Relaxed structures from a DFT study of Nb on Si's site at the Frank partial of vacancy type in Si (Fd-3m)

They can include metastable forms and reference structures, such as a clean host or a free molecule. Learned potentials proposed many of the starting structures, and made any amorphous part.

The defect in the dipole's cell (NbSi615, net moment 1 μB), relaxed in r2SCAN:
616
Lattice="21.269 -20.057 -2.2998 19.0102 20.057 1.6686 0 0 15.3992" pbc="T T T"
Si 34.03 -6.046 -0.571
Si 34.035 -3.649 -0.585
Si 36.271 -2.789 -0.599
Si 31.853 -7.049 -0.534
Si 29.554 -3.167 -0.548
Si 22.995 -13.389 -0.358
Si 23.023 -11.039 -0.365
Si 29.713 -10.598 -0.443
Si 25.253 -10.171 -0.395
Si 25.281 -7.816 -0.399
Si 20.729 -7.306 -0.362
Si 27.472 -6.822 -0.437
Si 20.717 -5 -0.364
Si 27.482 -4.453 -0.418
Si 16.344 -4.168 -0.35
Si 22.914 -4.227 -0.376
Si 18.608 -1.136 -0.383
Si 18.434 -17.279 -0.322
Si 20.708 -16.526 -0.336
Si 20.738 -14.177 -0.334
Si 16.182 -13.322 -0.292
Si 16.195 -10.959 -0.289
Si 18.477 -10.345 -0.327
Si 18.491 -8.027 -0.339
Si 14.02 -6.878 -0.293
Si 14.038 -4.543 -0.333
Si 22.739 -1.948 -0.331
Si 24.847 -1.137 -0.257
Si 11.76 -9.71 -0.189
Si 11.73 -7.322 -0.161
Si 24.699 1.132 -0.226
Si 7.359 -6.05 -0.081
Si 7.393 -3.633 -0.04
Si 9.664 -2.883 -0.046
Si 0.569 0.391 0.032
Si 26.907 1.592 -0.02
Si 2.818 -0.381 0.05
Si 7.316 0.439 0.134
Si 9.552 -0.347 0.242
Si 32.893 -2.883 1.347
Si 13.187 -1.365 1.268
Si 32.932 -0.449 1.288
Si 39.699 -0.38 1.318
Nb 28.172 -0.088 1.341
Si 30.748 0.433 1.264
Si 37.45 0.394 1.304
Si 30.709 -6.322 1.395
Si 30.715 -3.889 1.378
Si 15.466 -1.138 1.422
Si 30.585 2.964 1.417
Si 32.877 3.667 1.389
Si 32.914 6.086 1.421
Si 26.369 -13.259 1.54
Si 26.395 -10.883 1.527
Si 28.576 -9.884 1.489
Si 28.606 -7.495 1.486
Si 24.108 -7.172 1.534
Si 24.088 -4.854 1.543
Si 26.266 -3.93 1.513
Si 15.443 1.127 1.52
Si 28.55 7.361 1.499
Si 28.522 9.748 1.524
Si 21.859 -17.288 1.586
Si 24.119 -16.491 1.575
Si 17.314 -14.127 1.625
Si 24.14 -14.128 1.565
Si 19.591 -13.428 1.596
Si 19.616 -11.091 1.594
Si 21.869 -10.329 1.565
Si 15.111 -10.091 1.644
Si 21.884 -8.001 1.559
Si 15.109 -7.747 1.627
Si 17.398 -7.24 1.59
Si 17.421 -4.942 1.575
Si 19.64 -4.226 1.567
Si 12.969 -3.652 1.591
Si 19.625 -1.92 1.552
Si 26.144 -1.639 1.602
Si 21.771 -1.153 1.604
Si 17.553 1.947 1.592
Si 23.955 4.186 1.633
Si 26.254 4.596 1.645
Si 26.259 6.926 1.612
Si 21.789 8.04 1.646
Si 21.801 10.359 1.647
Si 24.081 10.985 1.615
Si 24.095 13.346 1.627
Si 12.837 -10.638 1.719
Si 21.715 1.148 1.661
Si 23.862 1.911 1.741
Si 17.364 4.226 1.67
Si 12.778 4.419 1.735
Si 19.563 5.004 1.656
Si 19.551 7.311 1.668
Si 14.994 7.805 1.712
Si 15.023 10.166 1.719
Si 17.251 11.041 1.687
Si 17.279 13.394 1.691
Si 19.534 14.186 1.667
Si 19.561 16.537 1.679
Si 21.835 17.292 1.667
Si 8.415 -6.993 1.828
Si 10.659 -6.365 1.79
Si 10.665 -3.946 1.836
Si 12.803 6.798 1.754
Si 10.562 10.601 1.777
Si 3.976 -3.55 1.916
Si 6.247 -2.801 1.903
Si 3.994 2.8 1.949
Si 10.695 3.145 1.932
Si 6.231 3.66 1.938
Si 6.241 6.053 1.912
Si 8.419 7.054 1.879
Si 6.196 -0.388 2.033
Si 3.958 0.407 1.986
Si 10.57 0.679 2.224
Si 12.614 -0.117 3.136
Si 36.279 -2.79 3.248
Si 36.321 -0.396 3.222
Si 34.088 0.404 3.203
Si 31.856 -7.055 3.314
Si 34.034 -6.052 3.278
Si 34.045 -3.656 3.268
Si 29.578 -3.147 3.305
Si 29.673 -0.632 3.262
Si 34.022 2.822 3.297
Si 36.294 3.566 3.278
Si 29.713 -10.599 3.408
Si 27.471 -6.799 3.421
Si 27.492 -4.421 3.426
Si 16.464 -1.9 3.367
Si 14.234 1.584 3.44
Si 29.613 4.005 3.38
Si 29.624 6.416 3.407
Si 31.869 7.031 3.363
Si 18.436 -17.278 3.529
Si 20.71 -16.525 3.515
Si 20.739 -14.175 3.517
Si 22.996 -13.387 3.494
Si 23.025 -11.036 3.486
Si 18.482 -10.339 3.524
Si 25.255 -10.166 3.458
Si 18.5 -8.02 3.512
Si 25.284 -7.808 3.455
Si 20.74 -7.296 3.49
Si 20.735 -4.987 3.49
Si 14.039 -4.544 3.517
Si 16.345 -4.168 3.5
Si 22.937 -4.213 3.481
Si 22.833 -1.927 3.511
Si 18.609 -1.138 3.465
Si 24.965 -1.123 3.541
Si 18.563 1.161 3.519
Si 27.446 1.225 3.511
Si 27.326 3.594 3.529
Si 25.177 7.783 3.541
Si 25.173 10.126 3.533
Si 27.446 10.677 3.466
Si 16.187 -13.318 3.559
Si 16.201 -10.955 3.561
Si 14.021 -6.878 3.557
Si 25.08 1.143 3.562
Si 20.708 1.931 3.576
Si 13.978 3.868 3.634
Si 20.664 4.238 3.572
Si 16.167 4.819 3.605
Si 22.882 4.957 3.562
Si 16.162 7.146 3.627
Si 22.892 7.257 3.564
Si 18.388 7.994 3.599
Si 18.403 10.327 3.606
Si 20.657 11.099 3.578
Si 13.905 13.263 3.648
Si 20.682 13.438 3.586
Si 16.132 14.136 3.62
Si 22.958 14.144 3.561
Si 16.152 16.5 3.62
Si 18.41 17.3 3.607
Si 11.761 -9.71 3.661
Si 11.731 -7.322 3.689
Si 11.666 7.493 3.692
Si 11.701 9.883 3.694
Si 13.88 10.886 3.65
Si 7.359 -6.05 3.769
Si 7.392 -3.633 3.81
Si 9.662 -2.884 3.803
Si 9.56 6.323 3.803
Si 2.817 -0.38 3.9
Si 0.569 0.392 3.882
Si 7.366 2.875 3.866
Si 9.549 3.892 3.851
Si 7.312 0.44 3.983
Si 9.549 -0.347 4.091
Si 13.187 -1.367 5.116
Si 33.02 -0.44 5.121
Si 30.817 0.371 5.089
Si 30.72 -6.332 5.248
Si 30.734 -3.906 5.218
Si 32.913 -2.875 5.194
Si 39.702 -0.38 5.171
Si 37.457 0.395 5.16
Si 32.893 3.663 5.242
Si 28.576 -9.882 5.339
Si 28.61 -7.493 5.335
Si 15.465 -1.138 5.269
Si 30.629 2.919 5.256
Si 32.925 6.082 5.271
Si 28.557 7.365 5.349
Si 21.859 -17.288 5.438
Si 24.118 -16.491 5.426
Si 24.141 -14.128 5.416
Si 19.597 -13.422 5.447
Si 26.37 -13.259 5.391
Si 19.624 -11.083 5.444
Si 26.396 -10.883 5.378
Si 21.878 -10.315 5.416
Si 21.899 -7.982 5.411
Si 17.4 -7.238 5.44
Si 24.125 -7.136 5.387
Si 17.424 -4.94 5.425
Si 24.131 -4.808 5.397
Si 19.644 -4.224 5.416
Si 26.317 -3.849 5.378
Si 12.968 -3.653 5.44
Si 19.648 -1.917 5.387
Si 21.801 -1.154 5.428
Si 15.444 1.127 5.368
Si 17.554 1.947 5.436
Si 26.278 6.881 5.439
Si 28.522 9.75 5.376
Si 17.32 -14.122 5.476
Si 15.111 -10.091 5.494
Si 15.11 -7.746 5.476
Si 26.126 -1.55 5.51
Si 21.816 1.148 5.458
Si 23.996 1.885 5.485
Si 17.366 4.226 5.516
Si 23.97 4.165 5.474
Si 26.272 4.537 5.452
Si 19.567 5.003 5.5
Si 19.551 7.31 5.516
Si 21.79 8.037 5.492
Si 21.802 10.357 5.496
Si 17.25 11.043 5.536
Si 24.081 10.985 5.464
Si 24.094 13.346 5.477
Si 17.278 13.395 5.54
Si 19.533 14.188 5.516
Si 19.561 16.538 5.528
Si 21.834 17.294 5.516
Si 12.838 -10.641 5.569
Si 10.659 -6.366 5.639
Si 12.775 4.421 5.584
Si 12.802 6.799 5.603
Si 14.992 7.807 5.56
Si 15.022 10.167 5.568
Si 10.564 10.597 5.627
Si 8.414 -6.993 5.678
Si 10.664 -3.947 5.686
Si 8.419 7.054 5.73
Si 3.974 -3.547 5.765
Si 6.247 -2.8 5.752
Si 27.753 0.165 5.752
Si 3.956 0.407 5.838
Si 3.994 2.8 5.8
Si 10.694 3.145 5.781
Si 6.23 3.659 5.788
Si 6.24 6.053 5.763
Si 6.195 -0.387 5.884
Si 10.567 0.679 6.071
Si 29.702 -0.672 6.882
Si 12.61 -0.117 6.982
Si 34.037 -6.052 7.131
Si 34.048 -3.657 7.118
Si 29.591 -3.142 7.128
Si 36.282 -2.791 7.101
Si 36.334 -0.396 7.084
Si 34.109 0.405 7.059
Si 36.302 3.571 7.131
Si 31.862 -7.059 7.168
Si 16.476 -1.898 7.208
Si 34.034 2.822 7.15
Si 29.626 3.982 7.21
Si 29.628 6.401 7.248
Si 31.871 7.028 7.211
Si 22.997 -13.385 7.344
Si 23.028 -11.033 7.336
Si 29.714 -10.598 7.258
Si 25.256 -10.16 7.307
Si 25.289 -7.801 7.305
Si 20.739 -7.296 7.339
Si 27.477 -6.794 7.271
Si 20.736 -4.989 7.338
Si 27.509 -4.416 7.282
Si 16.347 -4.166 7.347
Si 22.937 -4.212 7.328
Si 18.624 -1.137 7.301
Si 18.604 1.163 7.341
Si 14.227 1.585 7.282
Si 27.446 10.677 7.315
Si 18.437 -17.277 7.382
Si 20.711 -16.524 7.367
Si 20.741 -14.174 7.368
Si 16.184 -13.32 7.408
Si 16.199 -10.958 7.411
Si 18.481 -10.34 7.373
Si 18.499 -8.021 7.362
Si 14.021 -6.877 7.406
Si 14.04 -4.543 7.366
Si 22.788 -1.93 7.372
Si 24.9 -1.106 7.428
Si 20.762 1.927 7.378
Si 27.322 3.672 7.4
Si 20.667 4.233 7.414
Si 22.883 4.946 7.398
Si 22.898 7.247 7.404
Si 25.186 7.761 7.37
Si 18.386 7.996 7.445
Si 25.176 10.111 7.373
Si 20.655 11.101 7.424
Si 20.681 13.44 7.435
Si 22.956 14.148 7.408
Si 11.761 -9.71 7.51
Si 11.731 -7.322 7.538
Si 24.875 1.16 7.506
Si 13.977 3.869 7.481
Si 16.166 4.821 7.45
Si 16.16 7.148 7.475
Si 11.667 7.492 7.543
Si 11.702 9.882 7.545
Si 18.402 10.329 7.454
Si 13.881 10.885 7.502
Si 13.907 13.262 7.499
Si 16.133 14.136 7.471
Si 16.154 16.499 7.471
Si 18.412 17.3 7.458
Si 7.358 -6.049 7.618
Si 7.392 -3.632 7.66
Si 9.662 -2.883 7.652
Si 0.567 0.392 7.738
Si 27.153 1.376 7.669
Si 7.367 2.875 7.716
Si 9.549 3.891 7.702
Si 9.56 6.322 7.653
Si 2.816 -0.38 7.753
Si 7.313 0.439 7.834
Si 9.551 -0.347 7.942
Si 32.959 -0.426 8.941
Si 30.723 0.363 8.852
Si 32.909 -2.865 9.038
Si 13.191 -1.365 8.961
Si 39.701 -0.38 9.029
Si 37.455 0.395 9.021
Si 30.717 -6.32 9.091
Si 30.731 -3.888 9.056
Si 15.47 -1.137 9.11
Si 30.615 2.91 9.099
Si 32.884 3.657 9.088
Si 32.92 6.077 9.12
Si 26.37 -13.258 9.24
Si 26.397 -10.882 9.227
Si 28.577 -9.881 9.189
Si 28.612 -7.491 9.184
Si 24.124 -7.137 9.236
Si 24.125 -4.809 9.247
Si 26.312 -3.854 9.227
Si 19.624 -1.919 9.241
Si 15.451 1.128 9.199
Si 28.554 7.358 9.192
Si 28.523 9.746 9.222
Si 21.86 -17.288 9.289
Si 24.119 -16.49 9.276
Si 17.315 -14.125 9.325
Si 24.141 -14.127 9.265
Si 19.593 -13.424 9.296
Si 19.622 -11.084 9.294
Si 21.876 -10.316 9.265
Si 15.109 -10.093 9.343
Si 21.897 -7.983 9.26
Si 15.108 -7.748 9.326
Si 17.397 -7.241 9.288
Si 17.422 -4.943 9.273
Si 19.64 -4.225 9.264
Si 12.968 -3.651 9.289
Si 21.769 -1.15 9.291
Si 21.725 1.151 9.341
Si 17.562 1.948 9.254
Si 23.948 4.188 9.334
Si 26.25 4.569 9.319
Si 19.562 5.003 9.34
Si 26.266 6.905 9.297
Si 21.789 8.037 9.33
Si 21.801 10.357 9.339
Si 24.079 10.987 9.3
Si 24.093 13.348 9.32
Si 12.835 -10.643 9.418
Si 26.08 -1.562 9.378
Si 23.87 1.916 9.419
Si 17.364 4.225 9.359
Si 12.778 4.42 9.434
Si 19.551 7.31 9.359
Si 14.993 7.806 9.411
Si 15.023 10.166 9.42
Si 17.251 11.042 9.387
Si 17.278 13.394 9.392
Si 19.534 14.187 9.367
Si 19.561 16.537 9.379
Si 21.834 17.293 9.367
Si 8.415 -6.992 9.526
Si 10.659 -6.364 9.488
Si 10.664 -3.945 9.535
Si 12.803 6.798 9.454
Si 10.566 10.594 9.48
Si 3.976 -3.551 9.615
Si 6.247 -2.801 9.603
Si 10.697 3.144 9.631
Si 6.23 3.659 9.639
Si 6.241 6.053 9.613
Si 8.419 7.054 9.58
Si 6.195 -0.388 9.734
Si 27.688 0.147 9.704
Si 3.956 0.407 9.69
Si 3.994 2.8 9.651
Si 10.576 0.678 9.923
Si 29.686 -0.668 10.709
Si 12.625 -0.114 10.83
Si 36.296 -0.394 10.931
Si 34.051 0.403 10.902
Si 31.856 -7.048 11.015
Si 34.032 -6.045 10.98
Si 34.037 -3.648 10.967
Si 29.578 -3.137 10.971
Si 36.273 -2.789 10.951
Si 34.02 2.82 10.999
Si 36.293 3.567 10.981
Si 29.716 -10.601 11.105
Si 27.476 -6.796 11.118
Si 27.502 -4.418 11.133
Si 16.458 -1.9 11.059
Si 14.249 1.584 11.128
Si 29.612 3.984 11.053
Si 29.621 6.403 11.097
Si 31.865 7.025 11.059
Si 18.431 -17.278 11.231
Si 20.707 -16.526 11.215
Si 20.738 -14.175 11.216
Si 22.995 -13.386 11.193
Si 23.026 -11.034 11.185
Si 18.478 -10.342 11.223
Si 25.255 -10.162 11.156
Si 18.495 -8.024 11.211
Si 25.287 -7.803 11.153
Si 20.734 -7.299 11.188
Si 20.728 -4.993 11.188
Si 14.036 -4.545 11.215
Si 16.341 -4.169 11.196
Si 22.928 -4.216 11.178
Si 22.758 -1.935 11.229
Si 18.6 -1.136 11.153
Si 18.534 1.163 11.194
Si 20.669 1.938 11.237
Si 25.166 7.802 11.21
Si 25.168 10.139 11.217
Si 27.445 10.678 11.162
Si 16.18 -13.323 11.257
Si 16.196 -10.96 11.26
Si 14.019 -6.878 11.255
Si 24.866 -1.111 11.294
Si 27.307 3.687 11.256
Si 13.982 3.866 11.331
Si 20.646 4.244 11.264
Si 16.17 4.816 11.3
Si 22.859 4.971 11.251
Si 16.164 7.144 11.324
Si 22.883 7.268 11.255
Si 18.39 7.992 11.294
Si 18.404 10.325 11.304
Si 20.658 11.097 11.273
Si 20.682 13.436 11.284
Si 16.134 14.135 11.323
Si 22.958 14.142 11.258
Si 16.153 16.499 11.325
Si 18.411 17.299 11.31
Si 11.759 -9.709 11.359
Si 11.729 -7.322 11.388
Si 24.836 1.156 11.383
Si 11.668 7.491 11.394
Si 11.703 9.881 11.397
Si 13.882 10.885 11.353
Si 13.907 13.262 11.352
Si 7.359 -6.05 11.468
Si 7.393 -3.633 11.509
Si 9.664 -2.883 11.502
Si 9.562 6.321 11.502
Si 2.817 -0.382 11.605
Si 0.568 0.392 11.591
Si 27.112 1.397 11.589
Si 7.368 2.874 11.565
Si 9.551 3.89 11.55
Si 7.316 0.439 11.682
Si 9.554 -0.347 11.79
Si 30.665 0.386 12.703
Si 13.191 -1.363 12.815
Si 32.914 -0.422 12.807
Si 30.71 -6.317 12.944
Si 30.715 -3.878 12.909
Si 32.895 -2.862 12.892
Si 39.687 -0.38 12.875
Si 37.433 0.394 12.866
Si 32.875 3.656 12.939
Si 28.578 -9.888 13.034
Si 28.611 -7.501 13.028
Si 15.47 -1.137 12.969
Si 30.597 2.926 12.951
Si 32.914 6.077 12.97
Si 28.547 7.364 13.041
Si 21.859 -17.289 13.136
Si 24.119 -16.491 13.124
Si 24.141 -14.129 13.114
Si 19.591 -13.426 13.145
Si 26.37 -13.26 13.088
Si 19.619 -11.087 13.143
Si 26.396 -10.885 13.074
Si 21.874 -10.319 13.114
Si 21.893 -7.987 13.109
Si 17.393 -7.244 13.138
Si 24.119 -7.142 13.083
Si 17.414 -4.946 13.122
Si 24.117 -4.815 13.095
Si 19.63 -4.229 13.112
Si 26.304 -3.861 13.078
Si 12.969 -3.65 13.139
Si 19.602 -1.923 13.091
Si 21.741 -1.151 13.142
Si 15.445 1.128 13.066
Si 17.554 1.948 13.133
Si 26.213 4.645 13.128
Si 26.247 6.96 13.128
Si 28.521 9.75 13.072
Si 17.312 -14.127 13.174
Si 15.105 -10.095 13.192
Si 15.104 -7.75 13.175
Si 26.058 -1.571 13.227
Si 21.648 1.15 13.174
Si 23.77 1.934 13.24
Si 17.363 4.226 13.216
Si 23.923 4.203 13.178
Si 19.561 5.005 13.201
Si 19.55 7.312 13.215
Si 21.787 8.042 13.191
Si 21.8 10.36 13.194
Si 17.252 11.04 13.237
Si 24.08 10.986 13.16
Si 24.094 13.346 13.175
Si 17.279 13.393 13.242
Si 19.535 14.185 13.217
Si 19.561 16.536 13.23
Si 21.835 17.291 13.218
Si 12.831 -10.642 13.267
Si 10.66 -6.365 13.338
Si 12.78 4.417 13.283
Si 12.805 6.796 13.304
Si 14.996 7.803 13.261
Si 15.024 10.164 13.27
Si 10.563 10.601 13.329
Si 8.415 -6.992 13.377
Si 10.665 -3.946 13.385
Si 8.421 7.052 13.428
Si 3.977 -3.551 13.466
Si 6.248 -2.801 13.452
Si 3.961 0.406 13.538
Si 3.996 2.799 13.499
Si 10.697 3.144 13.481
Si 6.232 3.659 13.487
Si 6.242 6.052 13.461
Si 6.199 -0.388 13.583
Si 27.611 0.163 13.639
Si 10.572 0.679 13.773
Si 29.672 -0.67 14.597
Si 12.616 -0.117 14.684
Si 36.284 -0.394 14.783
Si 34.029 0.401 14.761
Si 36.289 3.565 14.83
Si 16.465 -1.899 14.917
Si 34.012 2.82 14.851
Si 29.588 3.984 14.902
Si 29.613 6.404 14.946
Si 31.86 7.026 14.908
Si 14.236 1.583 14.988
Si 27.445 10.677 15.015
Si 18.555 1.164 15.067
Si 20.698 1.935 15.124
Si 27.262 3.818 15.052
Si 20.653 4.241 15.123
Si 22.867 4.967 15.117
Si 22.887 7.265 15.113
Si 25.173 7.786 15.084
Si 18.388 7.993 15.148
Si 25.17 10.127 15.079
Si 20.657 11.099 15.127
Si 20.682 13.437 15.136
Si 22.959 14.143 15.11
Si 13.979 3.867 15.184
Si 16.168 4.817 15.155
Si 16.163 7.145 15.177
Si 11.668 7.492 15.242
Si 11.702 9.883 15.245
Si 18.404 10.326 15.156
Si 13.881 10.886 15.201
Si 13.904 13.264 15.199
Si 16.132 14.136 15.171
Si 16.149 16.5 15.173
Si 18.408 17.299 15.159
Si 7.368 2.875 15.415
Si 9.551 3.891 15.4
Si 9.562 6.322 15.352
